Relaxed structures from a DFT study of P on Ge's site next to a vacancy of Si in SiGe (F-43m); an ordered alloy

They can include metastable forms, forms that only their symmetry keeps from distorting, and reference structures, such as a clean host or a free molecule. Many lattices were held, and may come from another functional. Learned potentials proposed many of the starting structures, and made any amorphous part.

A supercell with the defect (107 Ge, 1 P and 107 Si atoms, net moment 1 μB), relaxed in HSE06:
215
Lattice="-0.0001 0 -16.6403 16.6402 0 0.0001 0 -16.6402 0" pbc="T T T"
Ge 2.773 -8.32 -16.637
Ge 0.007 -5.554 -16.615
Si 1.341 -15.29 -15.271
Si 6.936 -15.255 -15.258
Si 12.458 -15.287 -15.274
Si 4.148 -12.491 -15.262
Si 9.708 -12.483 -15.258
Si 15.243 -12.504 -15.27
Si 1.389 -9.721 -15.258
Si 6.945 -9.694 -15.262
Si 12.482 -9.707 -15.261
Si 4.175 -6.936 -15.258
Si 9.743 -6.888 -15.271
Si 6.957 -4.149 -15.271
Si 12.61 -4.12 -15.276
Si 15.214 -1.516 -15.277
Si 4.16 -1.388 -15.261
Si 9.739 -1.365 -15.274
Si 15.267 -6.95 -15.24
Si 1.403 -4.174 -15.24
Ge 8.331 -16.636 -13.87
Ge 5.543 -13.871 -13.873
Ge 11.089 -13.879 -13.871
Ge 16.631 -13.881 -13.875
Ge 2.774 -11.104 -13.866
Ge 8.324 -11.09 -13.873
Ge 13.865 -11.107 -13.88
Ge 0.011 -8.34 -13.861
Ge 5.557 -8.321 -13.866
Ge 11.103 -8.306 -13.881
Ge 2.793 -5.558 -13.861
Ge 13.897 -5.556 -13.852
Ge 8.334 -5.537 -13.875
Ge 0.009 -2.804 -13.852
Ge 5.56 -2.771 -13.88
Ge 11.139 -2.765 -13.906
Ge 2.759 -0.01 -13.881
Ge 13.858 -0.046 -13.907
Si 4.146 -15.258 -12.493
Si 15.246 -15.284 -12.509
Si 9.703 -15.25 -12.477
Si 1.38 -12.492 -12.485
Si 6.929 -12.476 -12.489
Si 12.479 -12.483 -12.487
Si 4.163 -9.71 -12.483
Si 9.711 -9.694 -12.493
Si 15.254 -9.725 -12.485
Si 1.397 -6.944 -12.48
Si 6.945 -6.926 -12.485
Si 12.488 -6.934 -12.482
Si 4.178 -4.16 -12.485
Si 9.737 -4.152 -12.509
Si 15.272 -4.179 -12.456
Si 1.387 -1.394 -12.482
Si 6.936 -1.385 -12.487
Si 12.482 -1.389 -12.478
Ge 2.768 -13.873 -11.095
Ge 8.313 -13.859 -11.095
Ge 13.867 -13.883 -11.112
Ge -0.002 -11.105 -11.091
Ge 5.547 -11.094 -11.093
Ge 11.094 -11.082 -11.101
Ge 2.78 -8.327 -11.088
Ge 8.326 -8.315 -11.095
Ge 13.872 -8.331 -11.099
Ge 0.018 -5.564 -11.077
Ge 5.559 -5.545 -11.091
Ge 11.1 -5.545 -11.1
Ge 2.784 -2.779 -11.098
Ge 8.336 -2.773 -11.112
Ge 13.873 -2.779 -11.094
Ge 5.535 0 -11.102
Ge 11.093 0.001 -11.096
Ge 16.638 -0.007 -11.1
Si 1.379 -15.259 -9.707
Si 12.478 -15.251 -9.713
Si 6.916 -15.248 -9.717
Si 4.154 -12.481 -9.71
Si 9.701 -12.463 -9.717
Si 15.247 -12.492 -9.709
Si 1.385 -9.713 -9.705
Si 6.934 -9.701 -9.71
Si 12.482 -9.703 -9.701
Si 15.26 -6.951 -9.706
Si 4.167 -6.932 -9.705
Si 9.713 -6.925 -9.708
Si 1.404 -4.166 -9.706
Si 6.946 -4.154 -9.709
Si 12.484 -4.162 -9.71
Si 4.156 -1.389 -9.701
Si 9.705 -1.384 -9.713
Si 15.255 -1.39 -9.71
Ge 8.305 -16.635 -8.339
Ge 5.536 -13.865 -8.317
Ge 11.089 -13.852 -8.339
Ge 16.634 -13.875 -8.316
Ge 2.771 -11.098 -8.316
Ge 8.319 -11.083 -8.317
Ge 13.865 -11.099 -8.313
Ge 0.003 -8.331 -8.308
Ge 5.551 -8.318 -8.316
Ge 11.098 -8.306 -8.31
Ge 13.872 -5.557 -8.331
Ge 2.784 -5.549 -8.308
Ge 8.328 -5.541 -8.316
Ge 0.01 -2.779 -8.33
Ge 5.552 -2.771 -8.312
Ge 11.096 -2.771 -8.328
Ge 2.759 -0.005 -8.31
Ge 13.864 -0.002 -8.328
Si 9.682 -15.229 -6.974
Si 15.269 -4.175 -6.959
Si 4.146 -15.254 -6.929
Si 15.242 -15.262 -6.928
Si 1.378 -12.484 -6.929
Si 6.924 -12.47 -6.936
Si 12.47 -12.486 -6.928
Si 4.158 -9.705 -6.932
Si 9.707 -9.692 -6.929
Si 15.248 -9.709 -6.916
Si 1.389 -6.936 -6.925
Si 6.937 -6.924 -6.929
Si 12.488 -6.914 -6.917
Si 4.161 -4.155 -6.916
Si 9.716 -4.149 -6.928
Si 1.367 -1.395 -6.916
Si 6.939 -1.376 -6.928
Si 12.476 -1.383 -6.941
Ge 11.063 -16.608 -5.602
Ge 8.311 -13.858 -5.555
Ge 13.886 -2.792 -5.589
Ge 5.54 -16.637 -5.546
Ge 2.755 -13.873 -5.536
Ge 13.854 -13.886 -5.538
Ge 5.541 -11.088 -5.541
Ge 11.091 -11.087 -5.546
Ge 16.632 -11.107 -5.532
Ge 2.776 -8.323 -5.538
Ge 8.326 -8.302 -5.536
Ge 13.869 -8.304 -5.525
Ge 0 -5.547 -5.542
Ge 5.561 -5.538 -5.532
Ge 11.106 -5.512 -5.522
Ge 2.757 -2.776 -5.525
Ge 8.339 -2.76 -5.539
Ge 16.604 -0.012 -5.521
Si 12.438 -15.282 -4.165
Si 6.924 -15.243 -4.166
Si 4.147 -12.48 -4.158
Si 9.697 -12.47 -4.166
Si 1.378 -9.709 -4.154
Si 6.933 -9.694 -4.158
Si 12.479 -9.703 -4.155
Si 4.162 -6.924 -4.154
Si 4.157 -1.386 -4.155
Si 9.735 -1.344 -4.166
Si 1.36 -15.27 -4.149
Si 15.234 -12.503 -4.149
Si 9.724 -6.908 -4.15
Si 15.251 -6.903 -4.131
Si 1.356 -4.157 -4.131
Si 6.957 -4.141 -4.149
Si 12.504 -4.092 -4.136
Si 15.185 -1.409 -4.134
Ge 8.32 -16.62 -2.786
Ge 16.546 -13.961 -2.758
Ge 5.538 -13.862 -2.773
Ge 11.074 -13.867 -2.786
Ge 2.747 -11.114 -2.767
Ge 8.316 -11.085 -2.773
Ge 13.859 -11.1 -2.768
Ge 5.567 -8.294 -2.767
Ge 11.1 -8.311 -2.768
Ge 16.637 -8.316 -2.766
Ge 2.769 -5.543 -2.766
Ge 8.415 -5.452 -2.759
Ge 5.553 -2.765 -2.768
Ge 11.327 -2.48 -2.759
Ge 13.572 -0.235 -2.757
Ge 2.764 -0.007 -2.768
Ge 13.869 -5.495 -2.733
Ge 16.588 -2.775 -2.733
Si 15.082 -15.415 -1.398
Si 4.153 -15.257 -1.389
Si 9.705 -15.252 -1.387
Si 1.334 -12.532 -1.389
Si 6.926 -12.473 -1.389
Si 12.468 -12.493 -1.393
Si 4.156 -9.703 -1.387
Si 9.71 -9.7 -1.389
Si 15.25 -9.71 -1.387
Si 1.384 -6.931 -1.381
Si 6.985 -6.88 -1.39
Si 12.489 -6.92 -1.387
Si 4.163 -4.156 -1.387
Si 9.869 -3.989 -1.398
Si 1.373 -1.395 -1.386
Si 6.946 -1.375 -1.393
Si 15.216 -4.123 -1.262
Ge 11.122 -0.029 -0.075
Ge 2.747 -13.891 -0.002
Ge 8.314 -13.861 -0.003
Ge 13.842 -13.9 -0.008
Ge 5.542 -11.088 0
Ge 11.094 -11.096 -0.005
Ge 16.631 -11.107 -0.002
Ge 8.345 -8.293 -0.002
Ge 13.871 -8.317 0.001
Ge 5.561 -5.537 -0.003
Ge 11.157 -5.477 -0.009
Ge 2.77 -2.778 0.001
P 13.851 -2.758 -0.006
Ge 8.354 -2.748 -0.008
Ge 16.57 -0.063 -0.009
Ge 5.549 0 -0.004
